Relaxed crystal structures

BaSO4 (F-43m), relaxed in r2SCAN:
{"group": "F-43m", "cell": {"a": 7.293}, "sites": [["Ba", "4b", 0.5, 0.5, 0.5], ["S", "4a", 0, 0, 0], ["O", "16e", 0.1171, 0.1171, 0.1171]]}

BaSO4 (I41/amd), relaxed in r2SCAN:
{"group": "I4_1/amd", "origin": 2, "cell": {"a": 7.579, "c": 6.755}, "sites": [["Ba", "4a", 0, 0.75, 0.125], ["S", "4b", 0, 0.25, 0.375], ["O", "16h", 0, 0.0922, 0.2452]]}

BaSO4 (P-1), relaxed in r2SCAN:
{"group": "P-1", "cell": {"a": 5.135, "b": 5.102, "c": 7.475, "alpha": 70.13, "beta": 70.49, "gamma": 91.23}, "sites": [["Ba", "2i", 0.8648, 0.6161, 0.2493], ["S", "2i", 0.6366, 0.8958, 0.7474], ["O", "2i", 0.6839, 0.2085, 0.6471], ["O", "2i", 0.6887, 0.7595, 0.5963], ["O", "2i", 0.8344, 0.8191, 0.8567], ["O", "2i", 0.3432, 0.8044, 0.89]]}

BaS2O7 (P-1), relaxed in r2SCAN:
{"group": "P-1", "cell": {"a": 7.918, "b": 7.384, "c": 7.194, "alpha": 91.99, "beta": 91.65, "gamma": 61.7}, "sites": [["Ba", "2i", 0.8758, 0.9292, 0.7643], ["S", "2i", 0.3596, 0.9547, 0.7373], ["S", "2i", 0.0013, 0.3218, 0.7398], ["O", "2i", 0.2348, 0.2112, 0.7534], ["O", "2i", 0.5447, 0.92, 0.8054], ["O", "2i", 0.2593, 0.8847, 0.8589], ["O", "2i", 0.3514, 0.9033, 0.5432], ["O", "2i", -0.0482, 0.5336, 0.7184], ["O", "2i", -0.0442, 0.2237, 0.5805], ["O", "2i", -0.0629, 0.2761, 0.9114]]}

BaS2O7 (C2), relaxed in r2SCAN:
{"group": "C2", "cell": {"a": 9.737, "b": 4.935, "c": 7.434, "beta": 118.17}, "sites": [["Ba", "2b", 0, 0.5, 0.5], ["S", "4c", 0.104, 0.057, 0.2165], ["O", "2a", 0, 0.215, 0], ["O", "4c", 0.1913, 0.2832, 0.3463], ["O", "4c", 0.2002, 0.8615, 0.1844], ["O", "4c", 0.9913, -0.0517, 0.2738]]}

BaS2O7 (P2/c), relaxed in r2SCAN:
{"group": "P2/n", "cell": {"a": 7.309, "b": 6.315, "c": 7.026, "beta": 88.7}, "sites": [["Ba", "2f", 0.75, 0.1375, 0.25], ["S", "4g", 0.9474, 0.3255, 0.7485], ["O", "2e", 0.75, 0.4467, 0.75], ["O", "4g", 0.0661, 0.4979, 0.7952], ["O", "4g", 0.9348, 0.1596, 0.8923], ["O", "4g", 0.9757, 0.237, 0.5593]]}
